Relaxed surfaces of ZnAl2Te4 (I-42m)

Miller indices refer to the conventional cell with roughly a = 6.0 Å, c = 12.2 Å. A slab's termination, or an adsorbate's site, needn't be the most stable one. Unless it was free, the lattice is the bulk crystal's, which may come from another functional.

A (001) slab (12 Al, 24 Te and 6 Zn atoms), relaxed in r2SCAN:
42
Lattice="5.949 0 0 0 11.898 0 0 0 32.5986" pbc="T T F"
Zn 0.001 -0.001 8.545
Te 1.514 4.448 8.534
Te 4.435 7.444 8.533
Te 4.218 1.747 8.611
Te 1.733 10.149 8.612
Al 2.974 5.946 10.103
Al 0.063 3.154 10.202
Al 5.886 8.741 10.2
Al 2.975 0 10.267
Te 1.346 1.404 11.789
Te 4.523 4.588 11.821
Te 1.425 7.306 11.82
Te 4.606 10.493 11.786
Zn 2.98 2.979 13.234
Zn 2.97 8.918 13.225
Te 4.538 1.403 14.702
Te 1.398 4.534 14.703
Te 4.546 7.363 14.697
Te 1.418 10.495 14.696
Al 5.946 2.971 16.308
Al 2.972 5.952 16.291
Al 0.004 8.927 16.293
Al 2.978 11.894 16.306
Te 1.572 1.56 17.902
Te 4.373 4.39 17.896
Te 1.564 7.52 17.897
Te 4.393 10.326 17.903
Zn 5.944 0.006 19.374
Zn 0.005 5.944 19.365
Te 4.4 1.618 20.779
Te 1.548 4.335 20.777
Te 4.32 7.519 20.81
Te 1.632 10.328 20.812
Al 0.001 8.923 22.332
Al 2.911 0.183 22.398
Al 3.038 5.77 22.396
Al 0 2.977 22.495
Te 1.243 7.177 23.987
Te 4.708 10.673 23.987
Te 1.46 1.48 24.065
Te 4.489 4.475 24.065
Zn 2.976 8.924 24.054

A (001) slab (12 Al, 24 Te and 6 Zn atoms), relaxed in r2SCAN with the first 20 atoms held:
42
Lattice="5.949 0 0 0 11.898 0 0 0 31.1417" pbc="T T F"
Te 1.405 1.405 11.786
Te 4.544 4.544 11.786
Te 1.405 7.354 11.786
Te 4.544 10.493 11.786
Zn 2.974 2.974 13.243
Zn 2.974 8.923 13.243
Te 4.544 1.405 14.7
Te 1.405 4.544 14.7
Te 4.544 7.354 14.7
Te 1.405 10.493 14.7
Al 2.974 0 16.299
Al 0 2.974 16.299
Al 2.974 5.949 16.299
Al 0 8.923 16.299
Te 1.57 1.57 17.899
Te 4.379 4.379 17.899
Te 1.57 7.519 17.899
Te 4.379 10.328 17.899
Zn 0 0 19.356
Zn 0 5.949 19.356
Te 1.14 3.201 7.784
Zn 0.478 0.643 8.04
Te 4.716 7.237 8.502
Te 1.557 10.243 8.518
Te 4.086 1.394 8.662
Zn 0.906 5.655 8.828
Al 5.807 2.817 10.093
Al 2.965 5.974 10.099
Al 5.907 8.871 10.183
Al 2.852 11.726 10.272
Te 4.289 1.627 20.652
Te 1.659 10.27 20.653
Te 1.494 4.413 20.957
Te 4.453 7.484 20.958
Al 2.974 0 22.23
Al 5.697 3.028 22.403
Al 0.25 8.869 22.404
Al 2.973 5.949 22.617
Te 1.034 1.036 23.874
Te 4.915 10.864 23.875
Te 4.129 4.135 24.13
Te 1.813 7.759 24.131

A (103) slab (8 Al, 16 Te and 4 Zn atoms), relaxed in r2SCAN:
28
Lattice="5.949 0 0 -2.9745 10.8165 0 0 0 26.8921" pbc="T T F"
Te 1.411 4.586 7.031
Te 1.699 8.857 7.371
Al 2.581 6.606 8.047
Te 4.38 2.101 8.666
Zn 2.706 10.642 8.843
Al 0.051 4.16 9.182
Te -1.345 6.395 9.695
Te -1.308 10.319 10.53
Al 3.001 1.771 10.901
Te 1.422 3.805 11.449
Zn 3.046 5.895 11.786
Te 1.476 8.032 12.053
Al 3.042 10.086 12.636
Te 4.595 1.477 13.005
Te -1.354 5.433 13.887
Al 0.068 7.64 14.256
Te -1.498 9.694 14.839
Zn 3.046 1.014 15.106
Te 1.422 3.105 15.443
Al 3.001 5.138 15.991
Te 1.666 7.407 16.362
Te 4.604 0.515 17.198
Al 0.051 2.749 17.71
Zn -0.268 7.084 18.05
Te 4.38 4.808 18.226
Al 2.581 0.303 18.845
Te -1.276 8.869 19.521
Te 1.411 2.323 19.861

A (114) slab (10 Al, 20 Te and 5 Zn atoms), relaxed in r2SCAN with the first 11 atoms held:
35
Lattice="8.4131 0 0 4.2066 10.3994 0 0 0 26.681" pbc="T T F"
Al 2.103 0.285 12.075
Al 6.31 0.285 12.075
Te 1.987 2.927 12.133
Te 6.426 2.927 12.133
Te 4.207 6.436 13.185
Zn 4.207 3.783 13.312
Te 8.413 6.247 13.322
Al 6.31 7.281 14.548
Al 10.516 7.281 14.548
Te 6.426 9.923 14.606
Te 10.4 9.923 14.606
Te 4.187 8.908 6.835
Zn 8.411 0.543 8.245
Te 4.216 2.855 8.165
Te 8.423 3.08 8.197
Al 4.203 7.591 9.028
Te 6.452 6.313 9.373
Te 10.382 6.305 9.417
Al 2.247 3.687 9.588
Al 6.185 3.694 9.587
Te 8.416 9.909 10.637
Te 4.208 9.807 10.747
Zn 8.396 7.308 10.913
Te 8.555 2.929 15.634
Te 4.253 2.837 15.818
Zn 8.402 0.219 15.932
Al 6.428 4.102 16.387
Al 2.13 3.903 17.137
Te 10.603 6.546 17.082
Te 6.11 6.563 17.125
Zn 8.37 7.711 17.83
Te 4.319 9.756 18.326
Al 2.246 0.591 18.845
Te 8.713 9.876 19.036
Te 2.265 3.087 19.54

A (102) slab (10 Al, 20 Te and 5 Zn atoms), relaxed in r2SCAN:
35
Lattice="5.949 0 0 0 17.0596 0 0 0 23.0043" pbc="T T F"
Te 4.789 14.993 6.521
Te 4.57 6.375 6.986
Te 4.391 10.768 7.037
Te 4.339 2.044 7.251
Al 5.591 12.908 7.672
Zn 5.703 16.919 7.841
Al 5.557 4.279 7.859
Te 1.438 8.614 9.007
Zn 3.125 6.56 9.141
Al 3.034 10.721 9.231
Te 1.65 13.016 9.342
Al 2.958 2.117 9.528
Te 1.541 4.332 9.547
Te 1.629 16.923 9.605
Al 0.064 8.683 11.254
Te 4.574 6.463 11.402
Te 4.445 10.783 11.505
Zn 0.113 12.911 11.502
Te 4.445 15.038 11.499
Te 4.574 2.299 11.603
Al 0.064 0.079 11.75
Te 1.629 8.899 13.399
Te 1.541 4.43 13.457
Al 2.958 6.644 13.477
Te 1.65 12.806 13.663
Al 3.034 15.1 13.773
Zn 3.125 2.201 13.864
Te 1.438 0.147 13.997
Al 5.557 4.483 15.145
Zn 5.703 8.902 15.164
Al 5.591 12.913 15.333
Te 4.339 6.718 15.754
Te 4.57 2.387 16.018
Te 4.391 15.054 15.967
Te 4.789 10.828 16.483
